Relaxed structures from a DFT study of these cases:
- the reaction N-H* + TiCl4 → N-TiCl3* + HCl at a full inhibitor layer of acetic acid (bound by AcOH + NH2* → C2H3O2* + NH3; 4.3 per nm²), less one molecule per cell, on amorphous Si3N4 with 4.3 NH2 and 4.3 NH per nm²
- TiCl4 adsorbed on a full inhibitor layer of acetic acid (bound by AcOH + NH2* → C2H3O2* + NH3; 4.3 per nm²), less one molecule per cell, on amorphous Si3N4 with 4.3 NH2 and 4.3 NH per nm²
- the reaction [C2H3O2]* + TiCl4 → Cl* + [C2H3O2]TiCl3 at a full inhibitor layer of acetic acid (bound by AcOH + NH2* → C2H3O2* + NH3; 4.3 per nm²), less one molecule per cell, on amorphous Si3N4 with 4.3 NH2 and 4.3 NH per nm²
- the reaction [C2H3O2]* + TiCl4 → Cl* + [C2H3O2]TiCl3 at a full inhibitor layer of acetic acid (bound by AcOH + NH2* → C2H3O2* + NH3; 4.3 per nm²) on amorphous Si3N4 with 4.3 NH2 and 4.3 NH per nm²
- the reaction N-H* + TiCl4 → N-TiCl3* + HCl at a full inhibitor layer of acetic acid (bound by AcOH + NH2* → C2H3O2* + NH3; 4.3 per nm²) on amorphous Si3N4 with 4.3 NH2 and 4.3 NH per nm²
- TiCl4 adsorbed on a full inhibitor layer of acetic acid (bound by AcOH + NH2* → C2H3O2* + NH3; 4.3 per nm²) on amorphous Si3N4 with 4.3 NH2 and 4.3 NH per nm²

They can include metastable forms and reference structures, such as a clean host or a free molecule. Learned potentials proposed many of the starting structures, and made any amorphous part.

A slab (C8Cl4H32N42O8Si31Ti), relaxed in r2SCAN+rVV10 with the first 39 atoms held:
126
Lattice="10.7284 0 0 0.5929 10.8538 0 0 0 27.5" pbc="T T F"
H 2.188 4.547 6
H 5.754 2.33 6.18
H 10.494 4.261 6.169
H 3.997 7.335 6.398
H 6.981 8.052 6.417
H 3.483 2.948 6.589
H 6.258 10.457 6.727
H 5.228 4.859 6.786
Si 1.007 4.577 6.898
H 1.956 8.568 7.009
H 10.335 1.802 7.178
N 3.734 6.919 7.282
Si 5.192 1.868 7.478
N 3.711 2.662 7.536
N 8.811 6.255 7.483
H 2.967 10.382 7.474
N 5.474 0.144 7.553
H 8.732 0.884 7.605
H 11.187 8.916 7.608
N 0.959 6.191 7.706
Si 7.428 7.49 7.714
N 8.138 0.096 7.828
Si 4.791 5.75 7.882
Si 2.231 7.385 7.867
N 10.335 8.554 8.019
N 1.193 3.546 8.275
Si 10.277 6.88 8.401
N 3.258 10.443 8.433
Si 10.619 2.415 8.501
N 6.178 6.616 8.522
Si 6.697 0.455 8.707
N 6.376 2.136 8.839
Si 2.889 3.427 8.774
Si 9.291 9.658 8.783
Si 8.696 4.95 8.914
N 7.897 8.588 8.904
N 9.094 3.269 8.985
N 3.942 4.813 9.137
N 2.371 7.853 9.543
Si 2.262 0.795 9.617
N 0.542 1.148 9.57
Si 3.474 9.263 9.633
Si 7.489 3.033 9.847
N 9.805 5.959 9.786
N 7.272 4.744 9.886
N 3.092 2.257 9.982
N 4.973 8.648 10.01
Si 6.631 8.929 10.025
Si 6.417 6.199 10.216
N 7.107 10.534 10.332
N 9.647 10.527 10.306
Si 3.939 5.076 10.83
N 3.405 10.554 10.815
Si 10.519 0.275 10.898
Si 1.976 7.057 11.104
N 6.986 7.611 11.107
N 4.999 6.287 11.231
N 2.311 5.334 11.282
N 7.753 2.468 11.477
Si 10.035 5.739 11.453
Si 8.428 10.313 11.497
Si 3.685 2.446 11.593
N 4.683 3.784 11.622
Si 4.745 7.947 11.621
N 0.962 9.673 11.589
N 0.394 7.043 11.747
N 10.531 4.105 11.822
N 4.747 1.246 12.161
N 3.04 7.984 12.164
N 10.476 1.359 12.287
Si 9.4 2.779 12.332
Si 1.451 4.226 12.326
N 8.962 8.829 12.317
Si 4.372 10.704 12.266
Si 10.632 8.554 12.392
Si 6.444 1.691 12.506
N 2.23 2.687 12.523
N 8.701 6.013 12.471
Si 7.917 7.494 12.519
H 4.916 4.09 12.567
N 5.27 9.286 12.61
Si 2.123 9.378 12.84
N 7.384 0.338 12.871
Si 1.292 1.404 13.168
H 8.488 5.333 13.193
N 2.913 10.847 13.312
H 5.579 9.17 13.568
H 7.952 10.697 13.754
O 6.245 2.654 13.872
N 8.997 3.196 13.932
O 1.376 4.813 13.913
N 0.842 8.763 13.876
H 3.453 7.493 13.951
O 7.078 7.629 13.956
H 8.042 3.35 14.221
O 3.598 4.813 14.178
H 9.641 3.805 14.418
O 0.878 1.974 14.718
C 2.488 4.837 14.668
O 6.95 5.504 14.68
C 6.904 6.685 14.924
O 5.413 0.92 15.042
C 5.734 2.084 15.002
Cl 3.739 7.829 15.196
O 0.345 0.009 15.567
Cl 10.018 6.813 15.629
Ti 10.911 8.904 15.61
C 0.326 1.232 15.653
H 5.085 3.929 15.805
Cl 8.902 9.92 15.836
C 5.644 3.051 16.131
C 2.231 4.837 16.139
C 6.687 7.257 16.286
H 6.372 8.295 16.254
H 6.645 3.409 16.382
H 1.284 5.315 16.38
H 2.195 3.792 16.462
H 9.344 1.763 16.709
H 3.052 5.329 16.653
C 10.42 1.946 16.788
H 10.614 3.014 16.761
H 5.963 6.642 16.817
H 7.643 7.201 16.811
H 5.185 2.57 16.99
Cl 1.361 8.666 17.5
H 10.753 1.499 17.725

A slab (C8Cl3H31N42O8Si31Ti), relaxed in r2SCAN+rVV10 with the first 39 atoms held:
124
Lattice="10.7284 0 0 0.5929 10.8538 0 0 0 27.5" pbc="T T F"
H 2.188 4.547 6
H 5.754 2.33 6.18
H 10.494 4.261 6.169
H 3.997 7.335 6.398
H 6.981 8.052 6.417
H 3.483 2.948 6.589
H 6.258 10.457 6.727
H 5.228 4.859 6.786
Si 1.007 4.577 6.898
H 1.956 8.568 7.009
H 10.335 1.802 7.178
N 3.734 6.919 7.282
Si 5.192 1.868 7.478
N 3.711 2.662 7.536
N 8.811 6.255 7.483
H 2.967 10.382 7.474
N 5.474 0.144 7.553
H 8.732 0.884 7.605
H 11.187 8.916 7.608
N 0.959 6.191 7.706
Si 7.428 7.49 7.714
N 8.138 0.096 7.828
Si 4.791 5.75 7.882
Si 2.231 7.385 7.867
N 10.335 8.554 8.019
N 1.193 3.546 8.275
Si 10.277 6.88 8.401
N 3.258 10.443 8.433
Si 10.619 2.415 8.501
N 6.178 6.616 8.522
Si 6.697 0.455 8.707
N 6.376 2.136 8.839
Si 2.889 3.427 8.774
Si 9.291 9.658 8.783
Si 8.696 4.95 8.914
N 7.897 8.588 8.904
N 9.094 3.269 8.985
N 3.942 4.813 9.137
N 2.371 7.853 9.543
Si 2.261 0.795 9.616
N 0.54 1.146 9.569
Si 3.477 9.261 9.637
Si 7.49 3.034 9.846
N 9.807 5.955 9.786
N 7.271 4.743 9.885
N 3.087 2.261 9.988
N 4.972 8.641 10.023
Si 6.629 8.921 10.029
Si 6.418 6.201 10.214
N 7.105 10.53 10.337
N 9.645 10.523 10.31
Si 3.939 5.085 10.83
N 3.406 10.559 10.816
Si 10.516 0.276 10.898
Si 1.975 7.06 11.1
N 7.023 7.597 11.084
N 5.007 6.29 11.236
N 2.308 5.335 11.27
N 7.754 2.472 11.479
Si 10.039 5.735 11.451
Si 8.425 10.307 11.502
Si 3.683 2.449 11.598
N 4.674 3.791 11.63
Si 4.709 7.941 11.641
N 0.953 9.678 11.598
N 0.391 7.045 11.741
N 10.538 4.103 11.828
N 3.027 7.998 12.141
N 4.745 1.247 12.164
N 10.481 1.363 12.287
Si 9.403 2.781 12.333
Si 1.458 4.235 12.328
N 8.959 8.828 12.337
Si 4.37 10.704 12.268
Si 10.627 8.551 12.384
Si 6.445 1.691 12.504
N 8.711 6.003 12.48
Si 7.924 7.48 12.503
N 2.239 2.695 12.55
H 4.924 4.102 12.568
N 5.249 9.279 12.62
Si 2.133 9.361 12.826
N 7.374 0.332 12.872
Si 1.291 1.4 13.172
H 8.532 5.352 13.237
N 2.909 10.837 13.316
H 5.696 9.2 13.523
H 8.011 10.733 13.777
O 6.237 2.663 13.866
N 8.998 3.184 13.936
O 1.391 4.854 13.9
O 7.006 7.6 13.89
N 0.848 8.747 13.872
O 3.601 5.192 14.129
H 8.045 3.35 14.221
H 9.645 3.782 14.433
C 2.503 5.055 14.629
O 0.874 1.954 14.726
O 7.018 5.517 14.748
C 6.693 6.674 14.833
O 5.393 0.941 15.047
C 5.688 2.109 14.986
H 4.95 7.648 15.545
Ti 10.99 8.903 15.599
O 0.397 0.008 15.664
C 0.366 1.233 15.697
H 4.961 3.965 15.703
Cl 9.929 6.899 15.755
C 5.902 7.282 15.942
Cl 8.975 9.988 15.889
C 5.518 3.107 16.081
C 2.255 5.02 16.101
H 1.286 5.448 16.348
H 6.441 8.142 16.344
H 6.495 3.495 16.374
H 2.257 3.966 16.399
H 3.05 5.537 16.632
H 5.716 6.545 16.718
H 9.405 1.814 16.751
C 10.484 1.982 16.824
H 10.694 3.046 16.774
H 5.022 2.64 16.927
Cl 1.927 8.446 17.032
H 0.085 1.551 17.769

A slab (C8H32N42O8Si31), relaxed in r2SCAN+rVV10 with the first 39 atoms held:
121
Lattice="10.7284 0 0 0.5929 10.8538 0 0 0 25" pbc="T T F"
H 2.188 4.547 6
H 5.754 2.33 6.18
H 10.494 4.261 6.169
H 3.997 7.335 6.398
H 6.981 8.052 6.418
H 3.483 2.948 6.589
H 6.258 10.457 6.727
H 5.228 4.859 6.786
Si 1.007 4.577 6.898
H 1.956 8.568 7.009
H 10.335 1.802 7.179
N 3.734 6.919 7.282
Si 5.192 1.868 7.478
N 3.711 2.662 7.536
N 8.811 6.255 7.483
H 2.967 10.382 7.474
N 5.474 0.144 7.553
H 8.732 0.884 7.606
H 11.187 8.916 7.608
N 0.959 6.191 7.706
Si 7.428 7.49 7.714
N 8.138 0.096 7.828
Si 4.791 5.75 7.882
Si 2.231 7.385 7.867
N 10.335 8.554 8.019
N 1.193 3.546 8.275
Si 10.277 6.88 8.401
N 3.258 10.443 8.433
Si 10.619 2.415 8.501
N 6.178 6.616 8.522
Si 6.697 0.455 8.707
N 6.376 2.136 8.839
Si 2.889 3.427 8.774
Si 9.291 9.658 8.783
Si 8.696 4.95 8.914
N 7.897 8.588 8.904
N 9.094 3.269 8.985
N 3.942 4.813 9.137
N 2.371 7.853 9.543
Si 2.258 0.796 9.616
N 0.538 1.138 9.564
Si 3.481 9.262 9.638
Si 7.493 3.033 9.832
N 9.799 5.96 9.781
N 7.271 4.741 9.886
N 3.08 2.265 9.996
N 4.979 8.643 10.025
Si 6.638 8.922 10.037
Si 6.422 6.201 10.213
N 7.11 10.532 10.348
N 9.649 10.506 10.317
Si 3.934 5.091 10.828
N 3.409 10.563 10.813
Si 10.523 0.261 10.905
Si 1.964 7.073 11.105
N 7.04 7.592 11.086
N 5.011 6.289 11.237
N 2.306 5.342 11.281
Si 10.03 5.75 11.442
N 7.763 2.457 11.451
Si 8.435 10.314 11.518
Si 3.663 2.452 11.615
N 4.656 3.794 11.635
Si 4.704 7.942 11.637
N 0.953 9.682 11.639
N 11.105 7.054 11.735
N 10.521 4.107 11.789
N 3.035 7.995 12.143
N 4.738 1.258 12.195
N 10.478 1.37 12.264
Si 9.415 2.778 12.288
Si 1.436 4.225 12.299
Si 4.36 10.707 12.267
Si 10.638 8.556 12.448
N 8.956 8.841 12.383
Si 6.446 1.715 12.483
N 8.715 6.003 12.498
Si 7.933 7.483 12.509
N 2.217 2.699 12.563
H 4.919 4.1 12.568
N 5.261 9.285 12.609
N 7.393 0.372 12.887
Si 2.131 9.353 12.862
Si 1.265 1.394 13.205
H 8.587 5.317 13.24
N 2.918 10.838 13.324
H 5.617 9.171 13.547
O 6.271 2.762 13.796
H 7.959 10.746 13.775
N 9.025 3.322 13.864
O 1.275 4.906 13.858
O 6.95 7.534 13.872
N 0.877 8.748 13.88
O 3.466 5.175 14.262
H 9.79 3.756 14.362
H 8.449 2.774 14.482
C 2.31 5.235 14.629
H 0.964 8.071 14.621
O 0.913 1.898 14.762
C 5.856 2.298 14.997
C 7.075 6.91 15.066
O 5.647 1.126 15.208
O 9.926 0.539 15.315
O 8.046 6.272 15.388
H 4.998 6.664 15.389
C 10.694 1.418 15.601
H 4.938 4.085 15.657
C 5.852 7.114 15.904
C 5.722 3.402 15.995
H 6.648 3.981 16.03
C 1.895 5.648 16.01
H 0.883 6.05 16.025
H 5.651 8.181 16.014
H 2.609 6.358 16.422
H 1.908 4.754 16.64
H 10.475 3.197 16.751
C 10.721 2.144 16.914
H 5.987 6.656 16.88
H 5.481 2.995 16.973
H 0.996 2.111 17.341
H 10.002 1.702 17.598

A slab (C8Cl4H32N42O8Si31Ti), relaxed in r2SCAN+rVV10 with the first 39 atoms held:
126
Lattice="10.7284 0 0 0.5929 10.8538 0 0 0 27.5" pbc="T T F"
H 2.188 4.547 6
H 5.754 2.33 6.18
H 10.494 4.261 6.169
H 3.997 7.335 6.398
H 6.981 8.052 6.417
H 3.483 2.948 6.589
H 6.258 10.457 6.727
H 5.228 4.859 6.786
Si 1.007 4.577 6.898
H 1.956 8.568 7.009
H 10.335 1.802 7.178
N 3.734 6.919 7.282
Si 5.192 1.868 7.478
N 3.711 2.662 7.536
N 8.811 6.255 7.483
H 2.967 10.382 7.474
N 5.474 0.144 7.553
H 8.732 0.884 7.605
H 11.187 8.916 7.608
N 0.959 6.191 7.706
Si 7.428 7.49 7.714
N 8.138 0.096 7.828
Si 4.791 5.75 7.882
Si 2.231 7.385 7.867
N 10.335 8.554 8.019
N 1.193 3.546 8.275
Si 10.277 6.88 8.401
N 3.258 10.443 8.433
Si 10.619 2.415 8.501
N 6.178 6.616 8.522
Si 6.697 0.455 8.707
N 6.376 2.136 8.839
Si 2.889 3.427 8.774
Si 9.291 9.658 8.783
Si 8.696 4.95 8.914
N 7.897 8.588 8.904
N 9.094 3.269 8.985
N 3.942 4.813 9.137
N 2.371 7.853 9.543
Si 2.258 0.796 9.615
N 0.537 1.144 9.573
Si 3.48 9.262 9.636
Si 7.494 3.031 9.838
N 9.802 5.958 9.783
N 7.271 4.74 9.885
N 3.082 2.264 9.992
N 4.976 8.644 10.034
Si 6.636 8.916 10.035
Si 6.421 6.199 10.213
N 7.106 10.527 10.341
N 9.647 10.516 10.32
Si 3.933 5.093 10.829
N 3.408 10.561 10.808
Si 10.522 0.27 10.913
Si 1.96 7.074 11.107
N 7.046 7.586 11.077
N 5.008 6.293 11.236
N 2.304 5.345 11.277
Si 10.028 5.748 11.447
N 7.762 2.46 11.464
Si 8.426 10.318 11.51
Si 3.67 2.453 11.605
N 4.659 3.799 11.641
Si 4.694 7.941 11.643
N 0.949 9.684 11.634
N 11.101 7.057 11.741
N 10.523 4.109 11.802
N 4.743 1.254 12.168
N 3.025 7.996 12.153
N 10.483 1.37 12.292
Si 9.412 2.787 12.314
Si 1.441 4.234 12.309
Si 4.369 10.704 12.254
Si 10.628 8.561 12.44
N 8.944 8.843 12.382
Si 6.442 1.718 12.49
N 8.709 5.999 12.496
Si 7.924 7.478 12.506
N 2.223 2.704 12.551
H 4.893 4.108 12.582
N 5.269 9.28 12.614
N 7.396 0.374 12.888
Si 2.125 9.359 12.862
Si 1.292 1.395 13.203
H 8.587 5.3 13.228
N 2.931 10.835 13.307
H 5.498 9.143 13.59
H 7.785 10.667 13.702
O 6.242 2.705 13.845
N 8.994 3.326 13.882
O 1.3 4.918 13.857
O 6.915 7.488 13.852
N 0.846 8.79 13.889
O 3.493 5.145 14.278
H 9.789 3.666 14.41
H 8.436 2.745 14.491
C 2.337 5.222 14.643
H 0.946 8.101 14.62
C 5.77 2.156 14.991
O 5.515 0.975 15.087
C 7.259 7.081 15.098
Cl 0.875 1.875 15.173
H 9.235 9.567 15.203
O 8.396 6.835 15.414
H 5.273 6.428 15.519
H 4.908 3.928 15.756
H 7.698 10.214 15.873
C 1.913 5.624 16.022
H 0.927 6.086 16.02
C 6.063 7.015 15.995
C 5.622 3.166 16.077
H 5.67 8.025 16.139
C 8.73 9.946 16.098
H 6.583 3.66 16.238
O 8.542 1.445 16.443
H 2.657 6.277 16.474
C 8.873 0.301 16.562
H 1.842 4.712 16.623
Cl 2.915 9.518 16.578
H 8.78 9.154 16.845
H 5.288 2.683 16.99
H 6.337 6.593 16.958
O 10.645 10.829 17.178
Ti 1.522 10.596 17.886
Cl 1.777 1.633 18.593
Cl 1.217 9.336 19.645

A slab (C6ClH29N42O6Si31), relaxed in r2SCAN+rVV10 with the first 39 atoms held:
115
Lattice="10.7284 0 0 0.5929 10.8538 0 0 0 27.5" pbc="T T F"
H 2.188 4.547 6
H 5.754 2.33 6.18
H 10.494 4.261 6.169
H 3.997 7.335 6.398
H 6.981 8.052 6.417
H 3.483 2.948 6.589
H 6.258 10.457 6.727
H 5.228 4.859 6.786
Si 1.007 4.577 6.898
H 1.956 8.568 7.009
H 10.335 1.802 7.178
N 3.734 6.919 7.282
Si 5.192 1.868 7.478
N 3.711 2.662 7.536
N 8.811 6.255 7.483
H 2.967 10.382 7.474
N 5.474 0.144 7.553
H 8.732 0.884 7.605
H 11.187 8.916 7.608
N 0.959 6.191 7.706
Si 7.428 7.49 7.714
N 8.138 0.096 7.828
Si 4.791 5.75 7.882
Si 2.231 7.385 7.867
N 10.335 8.554 8.019
N 1.193 3.546 8.275
Si 10.277 6.88 8.401
N 3.258 10.443 8.433
Si 10.619 2.415 8.501
N 6.178 6.616 8.522
Si 6.697 0.455 8.707
N 6.376 2.136 8.839
Si 2.889 3.427 8.774
Si 9.291 9.658 8.783
Si 8.696 4.95 8.914
N 7.897 8.588 8.904
N 9.094 3.269 8.985
N 3.942 4.813 9.137
N 2.371 7.853 9.543
Si 2.258 0.796 9.615
N 0.537 1.144 9.573
Si 3.479 9.262 9.637
Si 7.492 3.033 9.835
N 9.803 5.959 9.782
N 7.27 4.74 9.884
N 3.078 2.267 9.996
N 4.977 8.644 10.029
Si 6.636 8.919 10.035
Si 6.42 6.199 10.213
N 7.108 10.53 10.342
N 9.65 10.519 10.316
Si 3.932 5.09 10.828
N 3.408 10.562 10.809
Si 10.524 0.268 10.913
Si 1.963 7.074 11.108
N 7.036 7.589 11.082
N 5.008 6.289 11.234
N 2.304 5.342 11.277
Si 10.033 5.751 11.445
N 7.758 2.462 11.461
Si 8.433 10.314 11.509
Si 3.665 2.451 11.611
N 4.655 3.796 11.643
Si 4.704 7.94 11.639
N 0.956 9.683 11.63
N 11.105 7.058 11.745
N 10.525 4.107 11.798
N 3.033 7.995 12.148
N 4.743 1.253 12.172
N 10.482 1.372 12.291
Si 9.411 2.786 12.302
Si 1.44 4.231 12.309
Si 4.37 10.702 12.254
Si 10.634 8.565 12.447
N 8.952 8.842 12.369
Si 6.444 1.708 12.483
N 8.708 5.998 12.487
Si 7.932 7.482 12.502
N 2.222 2.7 12.568
H 4.892 4.11 12.581
N 5.272 9.28 12.61
N 7.4 0.371 12.886
Si 2.132 9.357 12.86
Si 1.286 1.388 13.217
H 8.596 5.297 13.22
N 2.937 10.833 13.313
H 5.53 9.15 13.579
H 7.844 10.684 13.726
O 6.233 2.699 13.843
N 8.976 3.344 13.864
O 1.298 4.917 13.858
O 6.936 7.496 13.86
N 0.859 8.794 13.884
O 3.492 5.177 14.255
H 8.302 2.828 14.406
H 9.768 3.588 14.445
C 2.338 5.238 14.629
H 0.92 8.14 14.649
C 5.734 2.153 14.981
O 5.546 0.966 15.107
C 7.372 7.21 15.11
Cl 0.829 1.819 15.19
O 8.538 7.061 15.378
H 4.823 3.955 15.63
H 5.44 6.497 15.663
C 5.484 3.185 16.032
C 1.921 5.64 16.011
H 0.974 6.179 16
C 6.229 7.13 16.075
H 5.808 8.13 16.206
H 6.427 3.674 16.29
H 2.705 6.222 16.489
H 1.76 4.724 16.585
H 5.051 2.718 16.912
H 6.574 6.757 17.036
